Relaxed crystal structures

LaTiO3Br (C2/m), relaxed in r2SCANh:
{"group": "C2/m", "cell": {"a": 9.833, "b": 4.018, "c": 11.024, "beta": 105.6}, "sites": [["La", "4i", 0.2231, 0, 0.2244], ["Ti", "4i", 0.3761, 0, 0.5566], ["O", "4i", 0.1702, 0, 0.4466], ["O", "4i", 0.3454, 0, 0.7158], ["O", "4i", 0.428, 0, 0.3904], ["Br", "4i", 0.1094, 0, 0.9005]]}

LaGaO3 (R-3c), relaxed in r2SCANh:
{"group": "R-3c", "cell": {"a": 5.517, "c": 13.315}, "sites": [["La", "6a", 0, 0, 0.25], ["Ga", "6b", 0, 0, 0], ["O", "18e", 0.5603, 0, 0.25]]}

La2Hf2O7 (Fd-3m), relaxed in r2SCANh:
{"group": "Fd-3m", "origin": 2, "cell": {"a": 10.76}, "sites": [["La", "16d", 0.5, 0.5, 0.5], ["Hf", "16c", 0, 0, 0], ["O", "48f", 0.3299, 0.125, 0.125], ["O", "8b", 0.375, 0.375, 0.375]]}

La3LuHf4O14 (R-3m), relaxed in r2SCANh:
{"group": "R-3m", "cell": {"a": 7.544, "c": 18.452}, "sites": [["La", "9e", 0.5, 0, 0], ["Lu", "3b", 0, 0, 0.5], ["Hf", "3a", 0, 0, 0], ["Hf", "9d", 0.5, 0, 0.5], ["O", "6c", 0, 0, 0.3828], ["O", "18h", 0.527, 0.473, 0.1407], ["O", "18h", 0.1381, 0.8619, 0.9441]]}

La5Lu3Hf8O28 (R32), relaxed in r2SCANh:
{"group": "R32", "cell": {"a": 7.536, "c": 36.785}, "sites": [["La", "6c", 0, 0, 0.2464], ["La", "9d", 0.5, 0, 0], ["Lu", "9e", 0.5463, 0, 0.5], ["Hf", "3a", 0, 0, 0], ["Hf", "3b", 0, 0, 0.5], ["Hf", "18f", 0.0013, 0.4997, 0.7513], ["O", "6c", 0, 0, 0.1817], ["O", "6c", 0, 0, 0.3109], ["O", "18f", 0.0542, 0.5265, 0.5663], ["O", "18f", 0.0599, 0.5435, 0.1942], ["O", "18f", 0.0608, 0.5301, 0.0709], ["O", "18f", 0.0609, 0.5311, 0.6956]]}

La2Hf4O11 (R-3c), relaxed in r2SCANh:
{"group": "R-3c", "cell": {"a": 6.393, "c": 37.214}, "sites": [["La", "12c", "1/3", "2/3", 0.3335], ["Hf", "18e", 0.3665, 0, 0.25], ["Hf", "6b", 0, 0, 0], ["O", "36f", 0.3827, 0.0451, 0.3065], ["O", "18e", 0.7429, 0, 0.25], ["O", "12c", "1/3", "2/3", 0.2666]]}

LaLu3O6 (R3), relaxed in r2SCANh:
{"group": "R3", "cell": {"a": 5.771, "c": 14.931}, "sites": [["La", "3a", 0, 0, 0.283], ["Lu", "3a", 0, 0, 0.7991], ["Lu", "3a", 0, 0, 0.0144], ["Lu", "3a", 0, 0, 0.508], ["O", "9b", 0.035, 0.3574, 0.0777], ["O", "9b", 0.6336, 0.9266, 0.574]]}

LaLu3O6 (P63/m), relaxed in r2SCANh:
{"group": "P6_3/m", "cell": {"a": 10.176, "c": 3.389}, "sites": [["La", "2c", "1/3", "2/3", 0.25], ["Lu", "6h", 0.3463, 0.0039, 0.25], ["O", "6h", 0.5984, 0.1288, 0.25], ["O", "6h", 0.6539, 0.8664, 0.25]]}

LaLu3O6 (R-3), relaxed in r2SCANh:
{"group": "R-3", "cell": {"a": 5.761, "c": 30.081}, "sites": [["La", "6c", 0, 0, 0.6872], ["Lu", "6c", 0, 0, 0.1774], ["Lu", "6c", 0, 0, 0.0739], ["Lu", "6c", 0, 0, 0.5717], ["O", "18f", 0.7047, 0.0087, 0.1252], ["O", "18f", 0.6986, 0.9609, 0.6233]]}

Lu2O3 (R-3c), relaxed in r2SCANh:
{"group": "R-3c", "cell": {"a": 5.629, "c": 14.84}, "sites": [["Lu", "12c", 0, 0, 0.3573], ["O", "18e", 0.2945, 0, 0.25]]}

La2O3 (R-3c), relaxed in r2SCANh:
{"group": "R-3c", "cell": {"a": 6.238, "c": 15.641}, "sites": [["La", "12c", 0, 0, 0.3625], ["O", "18e", 0.2857, 0, 0.25]]}

La5Lu3Hf8O28 (C2), relaxed in r2SCANh:
{"group": "C2", "cell": {"a": 13.093, "b": 7.576, "c": 12.96, "beta": 109.78}, "sites": [["Lu", "2a", 0, 0.55, 0], ["Lu", "4c", 0.2715, 0.0486, 0.7542], ["La", "4c", 0.2546, 0.7601, -0.0029], ["La", "2b", 0, 0.0109, 0.5], ["La", "4c", 0.248, 0.2604, 0.4928], ["Hf", "2a", 0, 0.0137, 0], ["Hf", "2b", 0, 0.5101, 0.5], ["Hf", "4c", 0.2499, 0.5102, 0.7505], ["Hf", "4c", 0.5007, 0.7595, 0.7529], ["Hf", "4c", 0.5018, 0.2607, 0.75], ["O", "4c", 0.1929, 0.0151, 0.5772], ["O", "4c", 0.3218, 0.0182, 0.9331], ["O", "4c", 0.956, 0.2141, 0.0826], ["O", "4c", 0.9624, 0.7961, 0.0818], ["O", "4c", 0.1659, 0.0062, 0.0829], ["O", "4c", 0.4582, 0.2168, 0.5832], ["O", "4c", 0.46, 0.8063, 0.5857], ["O", "4c", 0.6665, 0.0091, 0.5835], ["O", "4c", 0.3385, 0.2001, 0.2072], ["O", "4c", 0.3309, 0.7902, 0.2119], ["O", "4c", 0.0461, 0.5111, 0.2055], ["O", "4c", 0.8354, 0.2136, 0.7121], ["O", "4c", 0.8336, 0.7968, 0.7114], ["O", "4c", 0.5304, 0.5092, 0.7108]]}

La5Lu3Hf8O28 (Pm), relaxed in r2SCANh:
{"group": "Pm", "cell": {"a": 7.502, "b": 7.495, "c": 10.448, "beta": 90}, "sites": [["La", "1a", 0, 0, 0], ["La", "2c", 0.2408, 0.2518, 0.7311], ["La", "2c", 0.7341, 0.2527, 0.237], ["Lu", "1a", 0.5087, 0, 0.4983], ["Lu", "1b", 0.0085, 0.5, 0.4685], ["Lu", "1b", 0.5103, 0.5, 0.9694], ["Hf", "1a", 0.4704, 0, 0.9964], ["Hf", "1a", 0.9706, 0, 0.495], ["Hf", "1b", 0.4676, 0.5, 0.47], ["Hf", "1b", 0.9737, 0.5, 0.968], ["Hf", "2c", 0.245, 0.252, 0.2337], ["Hf", "2c", 0.7413, 0.2533, 0.7302], ["O", "1a", 0.2296, 0, 0.5821], ["O", "1a", 0.2505, 0, 0.8776], ["O", "1a", 0.2568, 0, 0.1513], ["O", "1a", 0.7094, 0, 0.0971], ["O", "1a", 0.7447, 0, 0.3855], ["O", "1a", 0.7445, 0, 0.648], ["O", "1b", 0.2373, 0.5, 0.8813], ["O", "1b", 0.2449, 0.5, 0.3234], ["O", "1b", 0.2447, 0.5, 0.5822], ["O", "1b", 0.7281, 0.5, 0.3858], ["O", "1b", 0.7281, 0.5, 0.8151], ["O", "1b", 0.7503, 0.5, 0.0811], ["O", "2c", 0.0403, 0.1962, 0.3601], ["O", "2c", 0.0461, 0.307, 0.1056], ["O", "2c", 0.4495, 0.279, 0.1015], ["O", "2c", 0.4523, 0.2298, 0.3675], ["O", "2c", 0.5381, 0.3015, 0.6043], ["O", "2c", 0.5508, 0.1924, 0.8651], ["O", "2c", 0.9494, 0.2717, 0.5972], ["O", "2c", 0.9566, 0.249, 0.8595]]}

La5Lu3Hf8O28 (R3m), relaxed in r2SCANh:
{"group": "R3m", "cell": {"a": 7.54, "c": 36.134}, "sites": [["La", "3a", 0, 0, 0], ["La", "3a", 0, 0, 0.4988], ["La", "9b", 0.1659, 0.8341, 0.5823], ["Lu", "9b", 0.1531, 0.8469, 0.0822], ["Hf", "3a", 0, 0, 0.2479], ["Hf", "3a", 0, 0, 0.7539], ["Hf", "9b", 0.1572, 0.8428, 0.8286], ["Hf", "9b", 0.1647, 0.8353, 0.3362], ["O", "3a", 0, 0, 0.0636], ["O", "3a", 0, 0, 0.5612], ["O", "3a", 0, 0, 0.8091], ["O", "3a", 0, 0, 0.9365], ["O", "9b", 0.132, 0.868, 0.6577], ["O", "9b", 0.1355, 0.8645, 0.2795], ["O", "9b", 0.1436, 0.8564, 0.1467], ["O", "9b", 0.1588, 0.8412, 0.77], ["O", "9b", 0.1749, 0.8251, 0.3951], ["O", "9b", 0.1807, 0.8193, 0.5152], ["O", "9b", 0.1892, 0.8108, 0.0159], ["O", "9b", 0.1975, 0.8025, 0.8852]]}
